Relaxed surfaces of KTa14Nb4Se4 (P4/mmm)

Miller indices refer to the conventional cell with roughly a = 4.7 Å, c = 20.7 Å. A slab's termination, or an adsorbate's site, needn't be the most stable one. Unless it was free, the lattice is the bulk crystal's, which may come from another functional.

A (212) slab (5 K, 20 Nb, 20 Se and 70 Ta atoms), relaxed in r2SCAN with the first 51 atoms held:
115
Lattice="10.6093 0 0 2.1219 20.8162 0 0 0 27.8071" pbc="T T F"
Nb 3.183 15.98 11.718
Ta 9.548 0.158 11.762
Ta 7.427 5.133 11.809
Se 5.305 9.735 11.935
Se 8.487 14.758 11.972
Ta 2.122 3.519 12.145
Ta 6.366 19.36 12.098
Nb 10.609 8.492 12.194
Ta 11.67 17.808 12.421
Ta 7.427 1.947 12.473
Ta 5.305 6.902 12.525
Ta 2.122 0.374 12.8
Ta 10.609 5.349 12.848
Nb 6.366 16.218 12.752
Se 8.487 9.952 12.973
Se 11.67 14.974 13.011
Ta 9.548 19.577 13.136
Ta 5.305 3.735 13.184
Nb 3.183 8.729 13.228
Ta 10.609 2.163 13.512
K 6.366 12.571 13.512
Ta 4.244 18.024 13.46
Ta 8.487 7.118 13.563
Ta 5.305 0.591 13.839
Nb 9.548 16.413 13.795
Ta 3.183 5.565 13.887
Se 1.061 10.168 14.012
Se 4.244 15.19 14.05
Ta 8.487 3.951 14.223
Ta 2.122 19.793 14.175
Nb 6.366 8.924 14.271
Ta 7.427 18.24 14.498
Ta 3.183 2.379 14.55
Ta 1.061 7.334 14.602
Nb 2.122 16.65 14.829
Ta 8.487 0.807 14.878
Ta 6.366 5.782 14.925
Se 4.244 10.384 15.051
Se 7.427 15.407 15.088
Ta 5.305 20.009 15.214
Ta 1.061 4.168 15.261
Nb 9.548 9.162 15.305
Ta 10.609 18.457 15.537
Ta 6.366 2.595 15.589
Ta 4.244 7.55 15.641
K 2.122 13.004 15.589
Ta 1.061 1.023 15.916
Nb 5.305 16.846 15.872
Ta 9.548 5.998 15.964
Se 7.427 10.601 16.089
Se 10.609 15.623 16.127
Se 2.98 8.017 7.542
Nb 8.628 7.039 8.27
Ta 3.478 5.757 8.6
Se 6.419 8.6 8.64
Ta 8.627 4.354 8.897
Nb 1.014 7.529 9.155
Ta 3.327 2.853 9.28
K 3.992 12.147 9.323
Ta 6.384 5.988 9.445
Ta 8.553 1.343 9.618
Se 1.9 14.735 9.613
Ta 1.133 4.622 9.717
Se 9.578 9.082 9.739
Ta 5.388 20.592 9.936
Nb 4.269 7.99 9.994
Ta 6.384 3.022 10.081
Ta 10.597 18.96 10.267
Ta 1.147 1.532 10.418
Ta 9.548 6.355 10.55
Ta 5.269 17.476 10.585
Se 5.306 14.857 10.661
Se 2.136 9.424 10.812
Nb 10.67 16.007 10.794
Ta 8.534 20.778 10.752
Ta 4.268 4.837 10.923
Nb 7.423 8.324 11.114
K 10.586 12.228 11.145
Ta 3.238 19.167 11.105
Ta 9.549 3.3 11.172
Ta 8.479 17.651 11.422
Ta 4.238 1.716 11.509
Ta 2.135 6.645 11.456
Ta 8.494 20.27 16.19
Ta 4.244 4.417 16.257
Nb 2.182 9.204 16.309
Ta 9.553 2.822 16.568
Ta 3.186 18.722 16.558
Ta 7.401 7.67 16.698
Ta 4.242 1.262 16.877
Nb 8.494 17.065 16.949
Ta 2.05 6.218 16.999
Ta 11.687 20.495 17.186
Ta 7.388 4.608 17.329
Nb 5.299 9.21 17.276
Se 3.157 15.981 17.305
Ta 10.531 7.876 17.509
Se 10.827 10.48 17.473
Ta 6.365 19.01 17.514
Ta 2.032 3.048 17.644
K 8.704 13.202 17.749
Ta 5.242 6.371 17.852
Ta 7.401 1.539 17.964
Nb 11.667 17.436 17.986
Ta 10.496 4.771 18.149
Ta 4.203 20.75 18.325
Ta 5.218 3.238 18.411
Se 6.361 16.306 18.351
Ta 9.497 19.406 18.584
Ta 10.493 1.667 18.776
Nb 4.216 17.892 18.859
Ta 5.173 0.233 19.141
Ta 2.021 19.489 19.433
Se 9.591 16.84 19.46
Nb 7.343 18.362 19.784
